Relaxed structures: amorphous As28Sb10Te38Se24

A learned potential made each cell by melting and quenching, and DFT then relaxed it at 0 K.

A cell of the glass, with its volume free (28 As, 10 Sb, 24 Se and 38 Te atoms), relaxed in r2SCAN+rVV10:
100
Lattice="14.6615 0 0 0 14.6615 0 0 0 14.6615" pbc="T T T"
Te 6.743 6.109 0.107
Te 1.715 0.241 0.477
As 8.801 0.512 0.492
As 11.497 9.13 0.611
Te 5.21 2.286 0.679
Te 12.481 1.396 0.865
As 6.55 11.161 0.858
Te 11.707 6.537 1.179
Te 0.306 6.961 1.23
Te 3.166 7.467 1.221
As 14.177 13.554 1.258
Te 0.515 10.983 1.399
As 3.064 11.471 1.447
As 7.025 3.941 1.631
Te 6.602 0.345 2.088
As 10.369 0.925 2.398
Te 2.743 3.463 2.381
Te 7.58 9.617 2.737
As 10.757 9.643 2.943
Te 10.188 3.47 2.986
Te 3.591 9.449 3.083
Te 10.807 12.246 3.126
Te 3.358 13.537 3.182
Te 0.52 4.774 3.504
Te 4.691 4.893 3.767
Se 13.08 9.27 3.766
As 13.518 1.532 3.976
Te 8.073 12.152 4.008
Sb 12.514 6.648 4.153
Se 9.93 6.609 4.539
Te 6.047 2.656 4.938
Se 13.186 14.037 4.907
Te 4.878 12.097 5.02
As 11.394 2.355 5.067
Te 0.742 11.85 5.077
Se 2.17 0.87 5.258
Te 8.249 0.26 5.778
Te 0.275 2.886 5.793
Te 6.957 6.76 5.884
As 9.878 8.693 5.869
As 4.812 8.197 6.149
Se 12.477 4.245 6.159
Te 12.473 8.728 6.547
As 2.779 10.835 6.482
As 0.717 14.056 6.497
Te 2.902 6.445 6.675
Te 9.311 3.942 7.205
As 6.12 14.601 7.235
Sb 6.466 4.165 7.321
Se 9.837 11.45 7.281
As 7.491 10.833 7.477
As 9.405 7.542 8.039
Te 12.418 1.328 8.077
Se 0.916 9.28 8.064
Te 2.762 12.707 8.248
Te 0.163 5.3 8.398
As 4.6 9.222 8.443
Se 12.974 12.115 8.402
As 9.253 1.599 8.46
Se 2.208 1.908 8.701
Se 6.707 1.659 8.938
As 2.604 7.768 8.974
Se 11.587 8.173 9.055
Te 6.825 12.787 9.091
As 8.251 9.359 9.306
Sb 12.507 3.829 9.617
Se 4.4 4.927 9.729
Sb 10.879 11.023 9.691
As 12.809 14.085 9.899
Sb 0.695 11.111 10.042
Te 6.199 7.934 10.082
Sb 1.853 3.963 10.277
Sb 3.682 0.563 10.424
Te 8.665 5.155 10.551
Se 10.566 13.688 10.587
Te 9.801 2.606 10.963
Se 1.468 14.191 11.36
Se 2.709 9.967 11.457
Se 13.582 9.67 11.589
Te 14.034 2.642 11.734
As 5.424 3.886 11.654
Se 12.494 6.122 11.835
Sb 5.695 11.057 11.899
Se 1.409 6.482 12.174
Se 9.606 8.57 12.196
Se 3.544 2.418 12.301
Se 8.188 11.957 12.274
Sb 10.039 6.11 12.841
Sb 0.892 8.983 13.077
Te 4.884 13.519 13.19
Se 4.722 5.534 13.329
As 2.295 13.035 13.32
Te 11.63 14.592 13.315
As 13.085 4.471 13.465
Se 13.376 12.621 13.878
As 0.807 5.109 14.027
Se 5.738 9.495 13.973
Te 8.619 2.971 14.315
As 8.829 11.479 14.518
As 9.13 8.988 14.562

A cell of the glass, with its volume free (28 As, 10 Sb, 24 Se and 38 Te atoms), relaxed in r2SCAN+rVV10:
100
Lattice="14.7885 0 0 0 14.7885 0 0 0 14.7885" pbc="T T T"
Te 0.316 11.159 0.311
Se 8.828 1.883 0.372
Te 10.953 10.952 0.458
Te 11.609 8.296 0.553
As 0.022 3.787 0.767
Se 3.043 1.81 1.064
Te 12.333 0.11 1.287
Te 14.231 8.378 1.521
Se 4.046 13.168 1.474
As 11.468 3.989 1.613
Te 8.111 8.922 1.779
Se 8.391 12.853 2.234
Te 1.346 5.392 2.448
As 5.349 11.353 2.401
Te 9.273 5.045 2.601
Se 3.474 9.776 2.725
Te 5.601 4.237 2.847
As 9.605 10.821 2.77
As 11.258 1.869 2.933
Te 4.789 6.953 2.945
Te 0.109 12.007 3.015
Sb 2.971 3.217 3.265
Te 6.772 1.019 3.693
As 13.824 9.719 3.763
Te 7.111 7.838 4.155
Se 13.219 2.274 4.354
Sb 12.836 4.887 4.535
As 7.657 13.401 4.524
Se 5.354 12.24 4.629
Te 11.169 7.739 4.725
As 10.215 5.242 5.037
Te 1.049 8.227 4.955
As 3.128 9.793 5.118
As 11.699 12.641 5.099
Sb 2.213 12.337 5.517
Se 10.268 14.521 5.575
Te 7.746 2.353 5.925
Te 3.457 1.087 5.996
As 3.097 6.019 6.029
Te 8.705 10.481 5.98
Sb 5.32 4.017 6.277
As 13.673 13.662 6.262
Se 14.733 11.538 6.607
Te 1.325 2.57 6.901
Se 11.042 11.097 6.858
Se 6.687 6.125 7.106
As 4.742 7.593 7.08
Sb 12.639 7.878 7.141
Se 13.107 5.236 7.169
Se 7.017 13.917 7.387
As 6.763 11.537 7.688
Sb 12.495 1.923 8.018
Te 3.713 12.2 8.04
As 1.874 5.861 8.134
Sb 9.653 13.922 8.081
As 3.905 0.014 8.527
Se 12.773 14.095 8.493
Te 10.269 8.011 8.695
Te 9.748 1.891 8.763
Se 4.794 3.301 8.79
Se 2.312 9.252 8.973
As 1.462 14.665 9.038
As 2.469 3.665 9.094
As 3.563 7.227 9.291
Te 11.353 5.077 9.812
Se 7.727 11.641 9.88
Se 12.208 11.21 10.154
As 7.604 9.289 10.395
Te 13.33 3.073 10.491
Se 14.243 7.149 10.494
Te 1.589 12.457 10.503
As 0.634 9.23 10.773
Te 1.323 1.316 11.243
Sb 11.462 8.887 11.185
Se 8.049 3.72 11.405
Te 7.317 0.72 11.475
Te 4.477 0.88 11.605
Sb 8.265 6.313 11.85
Te 5.356 8.827 11.768
Te 11.291 0.589 11.931
Te 4.427 4.764 11.879
As 14.633 13.74 12.07
Se 10.845 5.979 12.187
As 1.115 6.105 12.197
Se 9.055 9.493 12.288
Te 13.139 11.361 12.611
Te 5.365 12.964 12.594
Se 1.843 8.337 12.722
Te 9.864 13.361 13.133
Sb 6.539 3.63 13.501
Te 13.877 5.514 13.826
As 12.635 1.687 14.017
Te 5.878 10.362 13.982
As 7.783 14.777 13.964
As 1.988 3.136 14.191
As 10.65 3.181 14.198
As 3.434 12.116 14.162
Te 3.209 5.474 14.278
Se 7.536 5.924 14.31
Te 1.127 13.869 14.382

A cell of the glass, with its volume free (28 As, 10 Sb, 24 Se and 38 Te atoms), relaxed in r2SCAN+rVV10:
100
Lattice="14.7149 0 0 0 14.7149 0 0 0 14.7149" pbc="T T T"
As 12.769 5.188 0.129
As 11.802 7.477 0.184
As 13.764 9.913 0.374
As 0.397 5.841 0.486
As 6.37 0.65 0.608
Te 13.578 12.513 0.608
Se 4.741 10.691 0.691
Se 9.981 10.25 0.8
Te 7.773 13.168 0.77
As 8.415 8.36 0.951
Te 1.294 9.068 1.468
As 2.593 11.363 1.462
Te 10.597 2.508 1.587
Sb 6.701 5.722 2.028
Se 4.191 5.26 2.521
Te 13.13 1.02 2.728
Te 13.317 5.207 2.709
Sb 0.442 3.01 2.76
Sb 5.832 12.352 2.795
Te 9.736 7.394 3.037
As 10.234 10.028 3.226
Te 10.789 13.238 3.209
Sb 8.975 0.747 3.327
Te 0.476 13.756 3.251
Te 4.189 1.05 3.642
Te 6.932 9.881 3.63
As 4.408 8.954 3.694
Te 12.822 10.032 3.702
Se 7.423 3.96 3.824
Se 3.251 11.045 3.963
Te 1.839 6.089 4.825
Sb 5.115 4.508 4.921
Se 7.379 13.418 4.95
Te 1.642 0.592 5.283
Te 10.372 1.963 5.504
Se 6.281 6.777 5.672
Te 0.545 8.407 5.676
Sb 5.391 0.003 5.927
Se 11.784 6.311 5.883
Te 0.406 4.001 6.032
Te 11.291 13.201 6.01
As 4.428 8.277 6.116
As 12.092 10.693 6.243
Se 9.867 9.751 6.29
Se 5.818 10.149 6.831
Te 2.798 13.249 6.951
As 8.832 0.588 7.085
Te 6.665 2.24 7.213
Te 14.069 0.727 7.396
As 10.332 7.624 7.379
Te 0.303 12.028 7.55
Sb 13.733 6.393 7.572
Te 1.565 9.642 8.064
Se 3.234 1.813 8.167
Te 8.893 4.668 8.484
Te 2.86 4.294 8.58
As 4.569 11.222 8.58
Se 6.406 12.783 8.607
Se 11.758 12.219 8.945
Te 12.243 8.426 8.986
As 1.284 0.64 9.162
Se 9.988 1.058 9.165
Se 12.635 4.243 9.205
Se 7.984 8.816 9.326
Se 5.376 6.488 9.409
As 8.391 2.611 10.079
As 9.657 12.028 10.063
As 5.525 14.56 10.063
As 10.706 5.439 10.242
As 4.818 4.376 10.393
Te 1.041 6.69 10.459
As 7.271 7.034 10.788
Se 3.469 13.545 10.761
As 9.596 9.631 10.912
Te 4.223 9.714 10.958
As 12.415 14.183 10.971
Te 0.905 2.254 11.226
Se 14.482 12.99 11.234
Sb 14.067 4.612 11.394
Se 7.109 13.967 11.807
Te 10.063 3.523 11.929
Se 3.672 5.12 12.407
As 6.002 8.444 12.428
Te 10.844 12.568 12.403
Se 12.362 7.932 12.553
As 14.229 9.464 12.644
As 4.543 1.67 12.717
Te 7.761 10.301 12.819
Sb 4.527 12.156 12.81
As 7.017 1.386 12.982
Te 12.887 1.211 13.101
Te 1.483 7.734 13.083
Se 2.022 11.547 13.352
Sb 0.62 13.863 13.522
Te 9.515 6.606 13.964
As 4.474 3.7 14.188
Te 10.462 0.437 14.33
Te 7.037 4.363 14.256
Se 4.124 0 14.476
Te 1.102 3.363 14.643

A cell of the glass, with its volume free (28 As, 10 Sb, 24 Se and 38 Te atoms), relaxed in r2SCAN+rVV10:
100
Lattice="14.6858 0 0 0 14.6858 0 0 0 14.6858" pbc="T T T"
Se 14.087 13.659 0.036
Se 12.365 10.301 0.078
Te 6.532 12.028 0.308
Se 12.199 4.022 0.385
Te 2.729 10.248 0.357
Te 10.302 13.509 0.504
Te 5.068 2.232 0.651
Se 7.039 5.759 1.143
Se 8.967 2.946 1.205
As 12.561 1.904 1.38
Sb 4.596 6.68 1.415
As 7.854 14.012 1.444
Se 8.977 9.754 1.815
Te 2.957 13.47 1.847
Se 1.017 4.49 1.882
Sb 10.788 5.525 2.083
As 6.922 3.601 2.202
As 0.363 13.495 2.195
Se 12.793 7.209 2.338
Te 0.21 10.793 2.68
Se 5.484 8.951 2.775
Te 11.465 12.881 2.947
Te 14.64 2.345 3.039
Te 1.645 7.582 2.99
As 2.875 9.918 3.038
Sb 11.265 10.023 3.048
As 3.288 1.241 3.105
Te 10.697 1.826 3.338
Se 5.638 0.808 3.591
Se 8.088 13.002 3.664
Te 3.75 4.282 3.899
As 5.716 13.099 4.075
Te 8.642 7.37 4.403
As 5.983 7.438 4.615
Te 11.492 4.566 4.725
Te 12.845 0.736 5.087
Sb 8.133 4.16 5.288
Se 9.971 10.34 5.437
As 14.432 10.353 5.368
As 2.445 6.918 5.454
Te 2.408 0.706 5.605
As 2.575 12.796 5.595
Se 8.431 1.61 5.979
Te 5.376 4.497 6.143
Te 11.958 7.04 6.106
As 1.061 3.562 6.203
As 11.626 11.815 6.342
Se 0.474 5.907 6.411
Te 1.922 9.354 6.412
Se 0.325 12.421 6.433
Te 5.732 9.226 6.499
As 6.223 13.161 6.563
As 9.86 13.461 6.836
Sb 6.029 1.139 6.877
As 9.503 7.518 6.9
Te 13.46 2.535 7.127
Te 4.011 12.526 7.807
Te 8.841 5.122 7.85
As 5.931 7.247 8.242
Te 8.437 11.702 8.269
Se 2.04 3.573 8.45
Se 12.267 10.895 8.488
Te 10.757 0.47 8.62
As 2.928 1.361 8.827
Se 3.691 7.583 9.132
Se 6.61 1.15 9.41
Te 0.685 14.674 9.368
Te 5.471 4.248 9.824
As 14.427 8.128 9.848
As 10.296 10.665 9.865
Te 7.161 8.59 10.181
Se 11.802 5.054 10.298
Sb 12.484 13.793 10.445
Sb 8.165 13.96 10.446
Te 1.407 10.054 10.482
Sb 10.665 7.367 10.678
As 4.047 6.176 11.005
Se 0.651 6.149 11.07
Se 6.276 12.281 11.221
Te 3.579 2.263 11.299
As 1.916 13.35 11.31
Se 12.742 8.83 11.407
As 14.172 2.717 11.568
Se 10.621 12.316 11.633
Te 7.332 4.573 11.875
As 6.216 7.014 12.01
Te 11.936 1.396 12.074
As 13.383 5.09 12.093
Te 0.17 11.847 12.607
Te 7.842 0.651 13.059
As 5.755 13.715 13.086
Te 2.265 0.543 13.207
Te 9.78 7.322 13.412
As 0.248 2.199 13.872
Te 4.045 4.324 13.9
Te 4.956 8.654 13.917
Te 1.159 8.075 14.101
Sb 9.784 10.281 14.11
As 1.374 4.413 14.221
Sb 12.968 7.748 14.471

A cell of the glass, with its volume free (28 As, 10 Sb, 24 Se and 38 Te atoms), relaxed in r2SCAN+rVV10:
100
Lattice="14.6644 0 0 0 14.6644 0 0 0 14.6644" pbc="T T T"
As 11.977 0.529 0.127
Se 7.34 7.626 0.137
Se 7.206 3.374 0.548
Te 1.335 4.874 0.521
As 9.678 3.112 0.561
Te 10.738 9.638 0.598
Se 3.811 1.868 0.824
Se 3.84 10.754 1.503
As 10.834 13.394 1.48
As 0.201 1.333 1.628
Te 12.17 7.488 1.589
Se 0.001 11.237 1.571
Te 7.127 10.874 1.801
Se 12.523 2.001 1.984
Te 8.799 0.301 2.056
Te 4.481 5.154 2.298
Sb 2.446 12.903 2.364
Se 1.781 7.916 2.484
Se 10.02 4.357 2.577
As 7.395 4.622 2.62
As 9.516 10.357 2.871
Te 5.363 7.633 3.08
Sb 14.112 9.033 3.059
Te 4.923 14.267 3.276
Se 0.544 0.088 3.612
Te 13.922 5.301 3.594
As 3.287 9.516 3.557
Se 8.734 8.244 3.71
As 6.924 12.643 3.774
Se 7.002 2.796 4.157
Sb 9.417 1.846 4.383
Te 12.556 11.2 4.498
Se 1.924 11.604 4.645
Te 2.211 2.537 4.71
As 14.313 3.038 4.975
As 10.438 7.618 5.283
Se 5.906 11.076 5.345
Te 14.054 7.351 5.565
As 5.478 7.646 5.81
Te 2.591 5.158 5.856
As 5.205 5.186 5.976
As 9.706 13.194 5.99
Sb 3.995 12.712 6.089
Se 8.14 0.309 6.203
Te 8.796 5.708 6.201
Te 12.043 14.42 6.319
Te 3.058 8.348 6.556
Te 13.843 10.343 6.695
Se 9.87 9.446 6.766
Se 5.006 1.977 7.022
Te 1.375 14.632 7.238
Te 11.586 3.735 7.446
Te 14.375 3.96 7.433
As 11.761 9.45 8.198
Te 3.773 10.831 8.246
Se 9.118 12.305 8.19
As 11.137 1.251 8.276
As 5.517 5.422 8.424
Te 7.591 7.012 8.357
Sb 2.957 1.912 8.643
Te 6.683 3.033 8.62
Te 0.36 7.202 8.878
As 11.341 11.847 8.951
Te 5.563 13.101 8.975
Te 0.98 12.616 9.105
As 13.206 1.534 9.646
Te 11.168 6.56 10.174
Te 4.187 0.21 10.522
As 13.627 5.57 10.457
Te 2.403 5.162 10.576
Te 1.578 9.011 10.625
Te 13.846 13.962 10.859
As 3.749 7.465 11.048
Te 9.005 14.407 10.981
Te 6.72 9.952 11.095
As 10.61 11.006 11.144
Sb 9.825 3.569 11.235
As 12.894 9.947 11.165
Se 6.873 5.739 11.583
As 11.964 1.921 11.778
Te 4.01 3.533 12.172
As 11.898 7.963 12.313
Sb 8.231 7.817 12.374
As 10.952 13.185 12.352
Se 8.417 1.68 12.536
Se 13.951 3.056 12.592
As 14.085 6.764 12.572
Te 2.695 11.561 12.565
Se 13.533 10.991 13.221
Se 3.715 7.689 13.411
Sb 5.316 10.673 13.431
Te 10.351 5.081 13.54
Te 5.984 13.535 13.525
As 2.162 2.738 13.962
Sb 5.601 5.766 13.953
As 13.421 4.875 14.107
Sb 1.03 9.855 14.237
Te 3.371 14.235 14.163
Se 9.553 12.486 14.281
Se 14.217 14.299 14.643

A cell of the glass, with its volume free (28 As, 10 Sb, 24 Se and 38 Te atoms), relaxed in r2SCAN+rVV10:
100
Lattice="14.6688 0 0 0 14.6688 0 0 0 14.6688" pbc="T T T"
Te 2.327 2.092 0.009
As 9.359 0.271 0.325
As 9.831 7.194 0.3
Te 6.692 0.131 0.389
As 1.199 10.861 0.508
Te 2.659 13.123 0.891
Se 9.916 2.457 1.098
Te 6.204 3.844 1.301
Te 10.343 11.331 1.296
Se 11.203 5.594 1.457
Te 4.421 7.855 1.528
Te 6.857 11.335 1.651
As 0.985 7.992 1.939
Te 12.383 0.007 2.316
Sb 13.558 12.117 2.288
Se 13.438 8.87 2.368
As 9.942 13.727 2.427
As 5.832 1.473 2.48
Sb 2.892 4.609 2.455
Se 1.055 13.747 2.845
Te 0.327 5.656 2.951
Te 6.855 9.146 3.303
Sb 6.711 5.43 3.563
Se 5.066 13.023 3.765
Te 7.973 1.395 3.982
Te 12.117 3.246 3.957
Se 2.478 2.59 4.103
Te 3.726 10.866 4.213
Se 10.603 6.947 4.27
Te 9.093 10.448 4.513
Te 4.097 6.137 4.601
As 13.688 8.825 4.791
Se 1.393 8.984 5.207
Te 12.733 11.245 5.216
Te 6.862 3.349 5.541
Se 13.662 2.036 5.616
Sb 10.564 4.816 5.771
Sb 1.571 11.89 5.758
As 5.018 14.215 5.909
As 9.792 8.386 6.05
Se 2.656 14.378 6.095
Se 7.676 7.298 6.239
As 12.474 14.637 6.187
Te 3.014 3.777 6.336
Te 8.888 13.102 6.55
As 0.483 5.089 6.707
Te 10.099 0.957 6.85
As 5.462 12.251 7.332
Se 12.388 5.645 7.463
Te 1.124 7.371 7.901
Te 4.508 8.398 7.965
Te 1.584 1.756 8.113
As 7.111 8.88 8.057
Se 2.131 11.06 8.176
As 12.561 3.355 8.335
As 5.301 5.876 8.32
Te 13.36 9.875 8.416
As 7.165 13.495 8.619
Te 13.676 14.231 8.55
Te 6.152 2.188 8.735
As 0.261 3.896 8.873
As 3.742 12.67 9.04
Te 11.955 12.11 9.236
Se 9.137 5.733 9.35
Sb 9.111 2.573 9.672
As 3.644 5.176 10.051
Sb 6.982 7.035 10.066
Se 9.478 0.012 10.296
Te 7.367 11.4 10.293
Te 14.628 6.601 10.419
Se 11.745 3.547 10.599
Se 9.91 8.967 10.61
As 4.777 10.958 10.618
Te 5.451 0.397 10.76
As 13.919 9.085 10.893
Sb 10.82 6.553 11.208
As 14.342 1.687 11.347
Se 1.227 10.449 11.337
Se 3.668 7.227 11.39
Se 5.215 4.21 11.632
Te 1.43 14.418 11.69
As 7.835 0.286 12.028
Se 8.166 2.66 12.17
Sb 11.388 10.289 12.286
Te 0.898 3.621 12.838
Te 4.619 12.493 12.822
Te 12.632 0.652 13.055
Se 9.057 5.888 13.079
Te 6.646 8.956 13.119
As 4.056 5.681 13.209
As 2.266 9.558 13.314
Sb 11.079 3.071 13.448
Te 9.281 11.852 13.417
Te 0.689 7.527 14.008
Se 11.746 8.349 14.061
Se 14.045 11.931 14.144
As 0.703 14.522 14.221
As 6.006 6.74 14.416
Te 13.197 4.681 14.515
As 4.963 10.34 14.576
